Relaxed structures from a DFT study of interstitial F at the metastable form of the coincidence interface of tetragonal MoSi2(110) with O-terminated α-quartz SiO2(0001)

They can include metastable forms and reference structures, such as a clean host or a free molecule. Learned potentials proposed many of the starting structures, and made any amorphous part.

A slab (FMo47O84Si129, net moment 3.6 μB), relaxed in r2SCAN with the first 48 atoms held:
261
Lattice="13.5521 0 0 6.7438 11.755 0 0 0 35.91" pbc="T T F"
Si 11.629 4.915 14.984
Si 16.412 6.561 15.229
Si 6.897 3.696 15.343
Si 12.889 10.057 15.307
Si 10.749 0.169 15.443
Si 2.037 1.526 15.464
O 11.441 3.391 15.498
Si 7.869 8.209 15.552
O 16.243 5.187 16.089
O 13.506 8.804 16.125
O 2.252 0.127 16.235
O 16.265 7.817 16.206
O 7.321 2.45 16.288
O 6.627 4.956 16.338
O 11.479 5.898 16.261
O 17.121 10.687 16.451
O 12.354 11.065 16.483
O 11.217 1.247 16.599
O 8.364 7.029 16.608
O 7.086 9.258 16.568
O 1.825 2.641 16.655
Si 11.406 2.902 17.094
Si 16.162 5.183 17.779
Si 13.852 8.949 17.808
Si 11.579 5.293 17.901
Si 15.999 10.393 17.863
Si 7.041 2.45 17.971
Si 7.023 5.032 18.02
Si 9.335 6.453 18.048
Si 6.999 10.368 17.986
Si 11.564 10.442 18.001
Si 2.583 2.683 18.193
Mo 13.804 3.891 18.23
Mo 16.165 7.792 18.203
Mo 9.335 11.605 18.162
Mo 18.325 11.553 18.248
Mo 4.813 3.811 18.348
Mo 9.316 3.824 18.268
Si 13.864 6.447 18.31
Mo 7.016 7.773 18.266
Mo 11.55 7.816 18.341
Mo 13.792 11.643 18.301
Si 9.194 1.23 18.445
Si 4.851 1.255 18.372
Si 4.839 6.353 18.38
Si 9.421 9.106 18.389
Si 18.327 9.046 18.489
Si 13.203 1.589 18.633
O 3.878 2.506 6.499
O 10.237 9.237 6.721
O 4.845 1.273 6.782
O 8.743 5.077 6.78
O 5.331 7.554 6.795
O 12.906 1.067 6.86
O 15.031 11.205 6.993
O 15.061 5.229 7.106
O 7.736 10.998 7.828
Si 4.481 2.305 7.988
O 8.238 6.04 7.975
O 17.542 9.39 7.968
Si 13.521 0.511 8.24
Si 9.96 9.832 8.2
O 15.644 4.263 8.257
Si 9.053 4.676 8.316
Si 5.044 8.123 8.279
O 9.098 11.272 8.268
O 16.185 9.05 8.382
Si 15.354 10.524 8.403
O 5.631 3.26 8.569
Si 14.59 5.443 8.642
O 10.537 4.714 8.894
O 6.376 8.698 8.984
O 9.104 8.716 9.005
O 11.325 10.263 8.961
O 12.28 0.004 9.149
O 14.403 1.549 9.116
O 8.245 3.498 9.055
O 13.101 5.119 9.1
O 3.601 1.77 9.209
O 14.003 10.102 9.203
O 4.311 7.109 9.306
O 16.298 11.527 9.263
O 15.155 6.668 9.516
Si 6.759 3.43 9.706
Si 7.73 8.613 9.849
Si 11.733 4.974 9.939
Si 2.191 1.685 9.99
Si 12.584 10.152 9.962
Si 17.697 11.653 10.05
Si 16.591 6.889 10.26
O 6.504 4.804 10.515
O 7.721 7.2 10.633
O 6.718 2.167 10.703
O 2.069 3.098 10.771
O 11.418 6.33 10.76
O 12.422 8.804 10.839
O 10.795 1.256 10.917
O 11.866 3.718 10.947
O 7.771 9.83 10.926
O 3.318 5.498 11.05
O 17.887 10.371 11.036
O 12.56 11.43 10.965
O 2.281 0.476 11.072
O 16.439 8.124 11.303
Si 7.165 5.938 11.452
Si 6.374 0.978 11.725
Si 11.922 7.545 11.699
Si 11.228 2.508 11.811
Si 2.564 4.261 11.754
Si 8.366 10.992 11.862
Si 17.18 9.347 12.061
O 8.471 5.302 12.177
O 14.734 4.812 12.392
O 7.762 0.605 12.495
O 6.013 6.395 12.49
O 9.907 3.074 12.571
O 13.177 7.019 12.577
O 10.685 8.015 12.655
O 7.104 11.533 12.725
O 5.236 1.49 12.769
O 3.621 3.659 12.812
O 9.53 10.407 12.838
O 12.351 1.987 12.864
O 16.078 10.186 12.913
O 18.322 8.714 13.036
Si 9.235 4.38 13.247
Si 14.056 5.912 13.348
Si 5.428 7.36 13.639
Si 15.215 11.386 13.561
Si 13.136 0.825 13.658
Si 4.445 2.579 13.665
Si 10.252 9.216 13.65
O 10.439 5.234 13.931
O 15.244 6.666 14.123
O 13.086 5.095 14.348
O 8.138 3.955 14.356
O 11.607 9.698 14.395
O 9.472 0.507 14.526
O 4.319 6.572 14.507
O 14.037 10.764 14.46
O 18.806 11.708 14.536
O 14.227 1.551 14.611
O 3.37 1.829 14.617
O 5.53 3.379 14.559
O 6.721 7.722 14.56
O 9.173 8.721 14.778
Mo 1.443 1.857 20.423
Si 8.217 3.175 20.431
Si 12.691 3.28 20.45
Si 10.45 4.476 20.378
Si 14.955 4.502 20.423
Si 14.998 7.12 20.444
Si 12.707 8.433 20.437
Si 8.194 11.011 20.419
Si 12.713 10.995 20.432
Si 17.192 11.009 20.418
Si 3.674 0.538 20.475
Si 8.177 0.527 20.537
Mo 10.477 1.846 20.517
Mo 5.931 1.86 20.543
Si 3.691 3.2 20.492
Si 5.944 4.452 20.457
Mo 3.679 5.805 20.536
Mo 8.197 5.801 20.467
Mo 12.718 5.817 20.489
Si 5.954 7.089 20.501
Si 10.465 7.107 20.464
Si 8.158 8.386 20.461
Si 17.177 8.396 20.549
Mo 5.943 9.703 20.541
Mo 14.971 9.704 20.538
Si 12.716 0.45 20.6
Mo 10.43 9.722 20.552
Si 4.828 1.218 22.725
Si 9.36 1.226 22.734
Si 13.863 1.237 22.745
Si 2.538 2.522 22.724
Si 7.073 2.518 22.75
Mo 9.335 3.831 22.73
Mo 13.847 3.826 22.726
Si 7.079 5.136 22.711
Si 11.589 5.147 22.726
Si 16.099 5.139 22.75
Si 4.792 6.43 22.731
Si 9.305 6.427 22.689
Si 13.827 6.453 22.708
Mo 11.582 7.754 22.74
Si 9.318 9.058 22.729
Si 13.847 9.069 22.728
Si 18.363 9.057 22.75
Si 16.077 10.355 22.741
Si 11.587 2.53 22.752
Mo 4.806 3.825 22.756
Mo 7.058 7.742 22.766
Mo 16.098 7.743 22.777
Si 7.058 10.346 22.77
Si 11.579 10.361 22.761
Mo 9.289 11.684 22.754
Mo 13.825 11.67 22.776
Mo 18.348 11.663 22.769
Si 10.455 7.108 24.919
Si 3.666 0.541 24.976
Si 8.208 0.585 25.016
Si 12.689 0.553 25.021
Mo 1.416 1.882 25.001
Mo 5.935 1.874 25.013
Mo 10.46 1.878 24.986
Si 3.682 3.173 25.045
Si 8.231 3.187 24.992
Si 5.915 4.452 24.992
Si 10.457 4.471 25.009
Si 14.955 4.493 25.008
Mo 3.676 5.775 24.996
Mo 8.193 5.779 24.988
Mo 12.709 5.811 24.981
Si 5.942 7.076 25.027
Si 14.975 7.139 25.022
Si 8.178 8.37 25.028
Si 12.735 8.429 25.045
Si 17.236 8.415 24.998
Mo 5.933 9.69 25.009
Mo 10.428 9.698 24.977
Mo 14.968 9.725 25.012
Si 8.165 11.003 25.032
Si 17.219 11.026 25.049
Si 12.683 3.194 25.085
Si 12.709 11.004 25.063
Si 13.691 1.435 27.13
Si 4.742 1.099 27.208
Si 2.542 2.315 27.239
Si 7.122 2.55 27.203
Mo 9.367 3.867 27.212
Mo 13.877 3.918 27.225
Si 7.017 5.032 27.173
Si 11.642 5.125 27.226
Si 16.139 5.315 27.247
Si 9.414 6.45 27.163
Mo 7.086 7.601 27.245
Mo 11.58 7.775 27.183
Mo 16.132 7.807 27.194
Mo 9.229 11.589 27.196
Mo 13.794 11.717 27.242
Mo 18.359 11.723 27.233
Si 9.425 1.268 27.295
Mo 4.782 3.753 27.281
Si 4.779 6.417 27.261
Si 13.891 6.473 27.283
Si 9.353 9.02 27.264
Si 18.391 9.017 27.285
Si 7.034 10.1 27.3
Si 11.478 10.344 27.298
Si 16.06 10.424 27.269
Mo 13.804 9.134 27.617
Mo 11.54 2.577 28.063
Si 7.133 11.752 28.906
Si 2.467 3.796 28.95
Si 8.158 5.855 29.026
Si 5.876 1.925 29.072
Si 12.741 7.271 29.32
Si 14.972 7.765 29.399
F 11.593 2.734 29.911

A slab (FMo47O84Si129, net moment 4 μB), relaxed in r2SCAN with the first 48 atoms held:
261
Lattice="13.5521 0 0 6.7438 11.755 0 0 0 35.91" pbc="T T F"
Si 11.629 4.915 14.984
Si 16.412 6.561 15.229
Si 6.897 3.696 15.343
Si 12.889 10.057 15.307
Si 10.749 0.169 15.443
Si 2.037 1.526 15.464
O 11.441 3.391 15.498
Si 7.869 8.209 15.552
O 16.243 5.187 16.089
O 13.506 8.804 16.125
O 2.252 0.127 16.235
O 16.265 7.817 16.206
O 7.321 2.45 16.288
O 6.627 4.956 16.338
O 11.479 5.898 16.261
O 17.121 10.687 16.451
O 12.354 11.065 16.483
O 11.217 1.247 16.599
O 8.364 7.029 16.608
O 7.086 9.258 16.568
O 1.825 2.641 16.655
Si 11.406 2.902 17.094
Si 16.162 5.183 17.779
Si 13.852 8.949 17.808
Si 11.579 5.293 17.901
Si 15.999 10.393 17.863
Si 7.041 2.45 17.971
Si 7.023 5.032 18.02
Si 9.335 6.453 18.048
Si 6.999 10.368 17.986
Si 11.564 10.442 18.001
Si 2.583 2.683 18.193
Mo 13.804 3.891 18.23
Mo 16.165 7.792 18.203
Mo 9.335 11.605 18.162
Mo 18.325 11.553 18.248
Mo 4.813 3.811 18.348
Mo 9.316 3.824 18.268
Si 13.864 6.447 18.31
Mo 7.016 7.773 18.266
Mo 11.55 7.816 18.341
Mo 13.792 11.643 18.301
Si 9.194 1.23 18.445
Si 4.851 1.255 18.372
Si 4.839 6.353 18.38
Si 9.421 9.106 18.389
Si 18.327 9.046 18.489
Si 13.203 1.589 18.633
O 3.88 2.502 6.499
O 10.236 9.238 6.722
O 4.844 1.266 6.785
O 8.737 5.082 6.782
O 5.328 7.554 6.795
O 12.909 1.066 6.859
O 15.032 11.206 6.994
O 15.058 5.229 7.104
O 7.735 10.997 7.831
Si 4.482 2.302 7.989
O 8.231 6.041 7.98
O 17.542 9.391 7.969
Si 13.52 0.512 8.24
Si 9.96 9.832 8.201
O 15.643 4.261 8.253
Si 9.052 4.679 8.316
Si 5.044 8.122 8.28
O 9.098 11.272 8.27
O 16.186 9.05 8.382
Si 15.354 10.523 8.403
O 5.635 3.255 8.568
Si 14.589 5.441 8.641
O 10.537 4.723 8.889
O 6.377 8.696 8.983
O 9.105 8.716 9.006
O 11.325 10.264 8.961
O 12.277 0.008 9.148
O 14.402 1.548 9.117
O 8.249 3.499 9.056
O 13.102 5.117 9.102
O 3.601 1.773 9.21
O 14.003 10.099 9.203
O 4.311 7.109 9.308
O 16.296 11.525 9.266
O 15.155 6.666 9.515
Si 6.761 3.431 9.706
Si 7.73 8.614 9.85
Si 11.732 4.974 9.938
Si 2.191 1.686 9.991
Si 12.584 10.153 9.962
Si 17.696 11.65 10.051
Si 16.591 6.887 10.26
O 6.504 4.809 10.51
O 7.721 7.204 10.641
O 6.72 2.171 10.707
O 2.067 3.099 10.772
O 11.421 6.328 10.763
O 12.419 8.805 10.84
O 10.794 1.248 10.926
O 11.859 3.713 10.941
O 7.77 9.834 10.923
O 3.319 5.497 11.05
O 17.89 10.364 11.032
O 12.562 11.432 10.962
O 2.283 0.478 11.074
O 16.436 8.122 11.303
Si 7.166 5.937 11.452
Si 6.375 0.979 11.725
Si 11.921 7.546 11.7
Si 11.227 2.506 11.811
Si 2.563 4.262 11.755
Si 8.366 10.994 11.862
Si 17.18 9.344 12.06
O 8.472 5.297 12.173
O 14.733 4.816 12.389
O 7.762 0.605 12.496
O 6.014 6.389 12.494
O 9.907 3.071 12.574
O 13.176 7.023 12.581
O 10.683 8.016 12.655
O 7.104 11.534 12.725
O 5.235 1.491 12.768
O 3.617 3.658 12.814
O 9.529 10.407 12.839
O 12.354 1.99 12.863
O 16.081 10.187 12.912
O 18.323 8.71 13.034
Si 9.235 4.38 13.247
Si 14.056 5.914 13.349
Si 5.429 7.358 13.639
Si 15.216 11.386 13.56
Si 13.136 0.827 13.657
Si 4.445 2.579 13.665
Si 10.251 9.216 13.651
O 10.439 5.234 13.931
O 15.244 6.667 14.124
O 13.086 5.095 14.348
O 8.138 3.957 14.356
O 11.607 9.699 14.394
O 9.471 0.506 14.526
O 4.319 6.571 14.508
O 14.038 10.761 14.459
O 18.806 11.71 14.535
O 14.227 1.552 14.611
O 3.371 1.828 14.618
O 5.531 3.379 14.558
O 6.722 7.722 14.56
O 9.173 8.722 14.78
Mo 1.442 1.855 20.421
Si 8.215 3.173 20.431
Si 12.687 3.276 20.449
Si 10.447 4.473 20.377
Si 14.951 4.499 20.421
Si 14.997 7.121 20.44
Si 12.704 8.432 20.439
Si 8.195 11.012 20.424
Si 12.713 10.995 20.435
Si 17.192 11.01 20.42
Si 3.674 0.537 20.477
Si 8.175 0.526 20.539
Mo 10.475 1.845 20.523
Mo 5.931 1.859 20.546
Si 3.693 3.199 20.49
Si 5.946 4.45 20.456
Mo 3.68 5.804 20.531
Mo 8.198 5.8 20.471
Mo 12.713 5.816 20.484
Si 5.957 7.091 20.499
Si 10.462 7.107 20.464
Si 8.159 8.387 20.462
Si 17.179 8.399 20.543
Mo 5.942 9.705 20.543
Mo 14.969 9.705 20.543
Si 12.712 0.453 20.602
Mo 10.43 9.72 20.555
Si 4.826 1.216 22.731
Si 9.357 1.222 22.733
Si 2.54 2.519 22.715
Mo 9.333 3.821 22.739
Mo 13.843 3.821 22.714
Si 7.082 5.136 22.715
Si 11.585 5.141 22.703
Si 16.101 5.135 22.731
Si 4.802 6.434 22.714
Si 9.304 6.429 22.699
Si 13.822 6.451 22.692
Mo 11.579 7.75 22.747
Si 9.319 9.059 22.732
Si 13.842 9.067 22.726
Si 18.362 9.059 22.749
Si 13.863 1.236 22.751
Si 7.071 2.514 22.76
Si 11.583 2.523 22.776
Mo 4.811 3.822 22.754
Mo 7.059 7.744 22.766
Mo 16.099 7.744 22.761
Si 7.058 10.346 22.774
Si 11.576 10.361 22.767
Si 16.075 10.354 22.754
Mo 9.291 11.684 22.759
Mo 13.822 11.674 22.783
Mo 18.343 11.667 22.777
Si 3.668 0.542 25.008
Si 12.703 0.549 25.025
Mo 1.425 1.887 24.993
Mo 5.932 1.869 25.032
Si 3.69 3.166 25.029
Si 8.209 3.179 25.011
Si 5.916 4.458 24.997
Si 10.434 4.481 24.974
Si 14.949 4.481 24.969
Mo 3.689 5.785 24.953
Mo 8.192 5.782 24.994
Mo 12.718 5.794 24.96
Si 5.947 7.081 25.029
Si 10.466 7.117 24.956
Si 15.003 7.143 24.951
Si 8.183 8.374 25.033
Si 17.229 8.408 25.014
Mo 5.929 9.693 25.005
Mo 10.43 9.707 24.987
Mo 14.969 9.719 24.992
Si 8.174 11.004 25.04
Si 8.205 0.557 25.051
Mo 10.478 1.887 25.06
Si 12.696 3.194 25.133
Si 12.717 8.441 25.059
Si 12.716 11.006 25.061
Si 17.213 11.012 25.05
Si 13.808 6.689 27.03
Si 13.777 1.451 27.146
Si 16.191 5.195 27.073
Si 7.096 2.533 27.248
Mo 9.353 3.851 27.201
Si 7.001 5.045 27.206
Si 11.575 5.124 27.168
Si 9.412 6.459 27.197
Mo 7.083 7.627 27.24
Mo 11.604 7.737 27.189
Mo 16.057 7.763 27.19
Mo 9.22 11.619 27.217
Mo 18.363 11.688 27.221
Si 4.739 1.095 27.279
Si 2.537 2.385 27.274
Mo 4.767 3.777 27.259
Mo 13.882 3.982 27.271
Si 4.79 6.422 27.259
Si 9.369 9.029 27.282
Si 18.366 9.011 27.288
Si 7.03 10.123 27.276
Si 11.53 10.286 27.274
Si 16.064 10.329 27.281
Mo 13.804 11.63 27.258
Si 9.379 1.224 27.365
Mo 11.556 2.553 27.728
Mo 13.872 9.151 28.076
Si 0.341 0.003 28.928
Si 8.149 5.866 29.048
Si 15.066 6.067 29.039
Si 5.934 1.843 29.135
Si 2.652 3.912 29.072
Si 12.673 5.98 29.153
F 13.85 9.18 29.936

A slab (FMo47O84Si129, net moment 3.6 μB), relaxed in r2SCAN with the first 48 atoms held:
261
Lattice="13.5521 0 0 6.7438 11.755 0 0 0 35.91" pbc="T T F"
Si 11.629 4.915 14.984
Si 16.412 6.561 15.229
Si 6.897 3.696 15.343
Si 12.889 10.057 15.307
Si 10.749 0.169 15.443
Si 2.037 1.526 15.464
O 11.441 3.391 15.498
Si 7.869 8.209 15.552
O 16.243 5.187 16.089
O 13.506 8.804 16.125
O 2.252 0.127 16.235
O 16.265 7.817 16.206
O 7.321 2.45 16.288
O 6.627 4.956 16.338
O 11.479 5.898 16.261
O 17.121 10.687 16.451
O 12.354 11.065 16.483
O 11.217 1.247 16.599
O 8.364 7.029 16.608
O 7.086 9.258 16.568
O 1.825 2.641 16.655
Si 11.406 2.902 17.094
Si 16.162 5.183 17.779
Si 13.852 8.949 17.808
Si 11.579 5.293 17.901
Si 15.999 10.393 17.863
Si 7.041 2.45 17.971
Si 7.023 5.032 18.02
Si 9.335 6.453 18.048
Si 6.999 10.368 17.986
Si 11.564 10.442 18.001
Si 2.583 2.683 18.193
Mo 13.804 3.891 18.23
Mo 16.165 7.792 18.203
Mo 9.335 11.605 18.162
Mo 18.325 11.553 18.248
Mo 4.813 3.811 18.348
Mo 9.316 3.824 18.268
Si 13.864 6.447 18.31
Mo 7.016 7.773 18.266
Mo 11.55 7.816 18.341
Mo 13.792 11.643 18.301
Si 9.194 1.23 18.445
Si 4.851 1.255 18.372
Si 4.839 6.353 18.38
Si 9.421 9.106 18.389
Si 18.327 9.046 18.489
Si 13.203 1.589 18.633
O 3.885 2.495 6.499
O 10.236 9.237 6.722
O 4.849 1.259 6.789
O 8.734 5.083 6.782
O 5.329 7.552 6.796
O 12.911 1.065 6.858
O 15.033 11.205 6.993
O 15.056 5.231 7.103
O 7.735 10.996 7.832
Si 4.485 2.299 7.989
O 8.228 6.041 7.981
O 17.543 9.39 7.968
Si 13.521 0.511 8.24
O 15.642 4.262 8.25
Si 9.96 9.831 8.201
Si 9.051 4.68 8.316
Si 5.044 8.121 8.28
O 9.098 11.271 8.27
O 16.186 9.049 8.382
Si 15.354 10.522 8.403
O 5.636 3.254 8.569
Si 14.589 5.442 8.641
O 10.537 4.726 8.888
O 6.377 8.695 8.983
O 9.105 8.715 9.007
O 11.325 10.264 8.961
O 12.277 0.008 9.149
O 14.403 1.548 9.117
O 8.25 3.499 9.057
O 13.101 5.116 9.102
O 3.601 1.772 9.211
O 14.003 10.098 9.202
O 4.311 7.109 9.309
O 16.297 11.525 9.265
O 15.155 6.665 9.515
Si 6.762 3.431 9.706
Si 7.73 8.614 9.85
Si 11.731 4.974 9.937
Si 2.191 1.686 9.991
Si 12.585 10.152 9.961
Si 17.696 11.65 10.051
Si 16.59 6.887 10.261
O 6.505 4.809 10.509
O 7.721 7.205 10.642
O 6.721 2.172 10.708
O 2.066 3.099 10.77
O 11.421 6.328 10.764
O 12.42 8.806 10.841
O 10.793 1.247 10.927
O 11.858 3.712 10.939
O 7.77 9.835 10.922
O 17.889 10.364 11.032
O 12.563 11.433 10.961
O 2.283 0.479 11.074
O 3.319 5.497 11.05
O 16.435 8.122 11.304
Si 7.166 5.937 11.452
Si 6.375 0.979 11.726
Si 11.922 7.546 11.701
Si 11.226 2.505 11.811
Si 2.563 4.262 11.754
Si 8.367 10.994 11.862
Si 17.18 9.344 12.06
O 8.472 5.297 12.173
O 14.733 4.815 12.39
O 7.762 0.604 12.496
O 6.014 6.388 12.494
O 9.907 3.071 12.575
O 13.177 7.023 12.581
O 10.684 8.015 12.656
O 7.104 11.534 12.725
O 5.236 1.49 12.769
O 3.618 3.657 12.813
O 9.529 10.407 12.838
O 12.354 1.99 12.863
O 16.081 10.187 12.913
O 18.323 8.71 13.033
Si 9.235 4.379 13.247
Si 14.056 5.914 13.349
Si 5.429 7.357 13.639
Si 15.216 11.385 13.561
Si 13.136 0.827 13.657
Si 4.445 2.579 13.665
Si 10.252 9.216 13.651
O 10.439 5.234 13.93
O 15.244 6.667 14.124
O 13.086 5.095 14.348
O 8.138 3.957 14.356
O 11.606 9.699 14.395
O 9.471 0.506 14.527
O 4.319 6.571 14.508
O 14.038 10.761 14.459
O 18.806 11.71 14.535
O 14.227 1.552 14.611
O 3.371 1.828 14.618
O 5.531 3.379 14.558
O 6.722 7.722 14.56
O 9.173 8.722 14.78
Mo 1.443 1.856 20.424
Si 8.218 3.175 20.433
Si 10.451 4.475 20.376
Si 14.954 4.502 20.421
Si 14.996 7.119 20.445
Si 12.707 8.432 20.437
Si 8.194 11.011 20.414
Si 12.714 10.994 20.431
Si 17.192 11.008 20.417
Si 3.675 0.537 20.473
Si 8.176 0.525 20.536
Mo 10.477 1.846 20.519
Mo 5.934 1.859 20.546
Si 3.693 3.2 20.492
Si 12.691 3.279 20.45
Si 5.945 4.451 20.457
Mo 3.68 5.803 20.538
Mo 8.198 5.799 20.471
Mo 12.717 5.816 20.492
Si 5.954 7.088 20.5
Si 10.465 7.106 20.464
Si 8.158 8.384 20.459
Si 17.175 8.394 20.546
Mo 5.941 9.704 20.54
Mo 14.969 9.705 20.542
Si 12.712 0.45 20.598
Mo 10.431 9.722 20.553
Si 4.83 1.22 22.728
Si 9.36 1.224 22.716
Si 13.862 1.234 22.738
Si 2.54 2.525 22.72
Mo 9.339 3.822 22.741
Mo 13.845 3.824 22.726
Si 7.079 5.138 22.714
Si 11.59 5.149 22.726
Si 16.101 5.139 22.75
Si 4.793 6.429 22.732
Si 9.306 6.427 22.693
Si 13.826 6.452 22.714
Mo 11.581 7.755 22.742
Si 9.319 9.056 22.724
Si 13.847 9.066 22.729
Si 18.362 9.054 22.741
Si 16.078 10.352 22.742
Mo 9.29 11.683 22.75
Si 7.071 2.518 22.755
Si 11.585 2.526 22.767
Mo 4.813 3.82 22.757
Mo 7.057 7.741 22.761
Mo 16.096 7.742 22.773
Si 7.057 10.344 22.761
Si 11.58 10.36 22.762
Mo 13.826 11.675 22.788
Mo 18.342 11.667 22.772
Si 10.454 7.111 24.925
Si 3.656 0.534 24.962
Si 12.7 0.543 25.025
Si 8.21 0.581 25.033
Mo 1.422 1.877 24.985
Mo 5.935 1.871 25.045
Si 3.687 3.178 25.046
Si 8.233 3.202 24.977
Si 5.919 4.457 25.004
Si 10.463 4.499 25.019
Si 14.96 4.499 25.003
Mo 3.674 5.779 24.993
Mo 8.194 5.787 24.986
Mo 12.708 5.812 24.986
Si 5.942 7.078 25.025
Si 14.973 7.139 25.021
Si 8.179 8.371 25.016
Si 12.731 8.431 25.048
Si 17.234 8.41 24.991
Mo 5.93 9.692 24.992
Mo 10.427 9.7 24.977
Mo 14.969 9.721 25.01
Si 8.167 10.997 25.015
Si 17.216 11.01 25.047
Mo 10.481 1.884 25.056
Si 12.702 3.203 25.075
Si 12.709 11 25.068
Si 13.782 1.391 27.142
Si 4.702 1.025 27.202
Si 2.55 2.337 27.221
Si 7.207 2.548 27.19
Mo 9.366 3.869 27.195
Mo 13.894 3.911 27.214
Si 7.004 5.055 27.211
Si 16.133 5.31 27.248
Si 9.414 6.453 27.18
Mo 7.083 7.622 27.223
Mo 11.581 7.778 27.188
Mo 16.135 7.808 27.188
Si 7.034 10.113 27.247
Mo 9.206 11.593 27.191
Mo 13.79 11.704 27.243
Mo 18.365 11.668 27.239
Mo 4.765 3.781 27.29
Si 11.654 5.175 27.332
Si 4.782 6.418 27.277
Si 13.899 6.476 27.288
Si 9.341 9.015 27.263
Si 18.395 8.99 27.265
Si 11.463 10.319 27.315
Si 16.055 10.411 27.274
Si 9.386 1.22 27.437
Mo 11.549 2.567 27.52
Mo 13.805 9.135 27.626
Si 5.761 2.103 28.917
Si 7.082 11.712 28.931
Si 2.516 3.791 28.97
Si 8.151 5.89 29.049
Si 12.736 7.26 29.336
Si 14.971 7.745 29.392
F 5.797 1.853 30.488
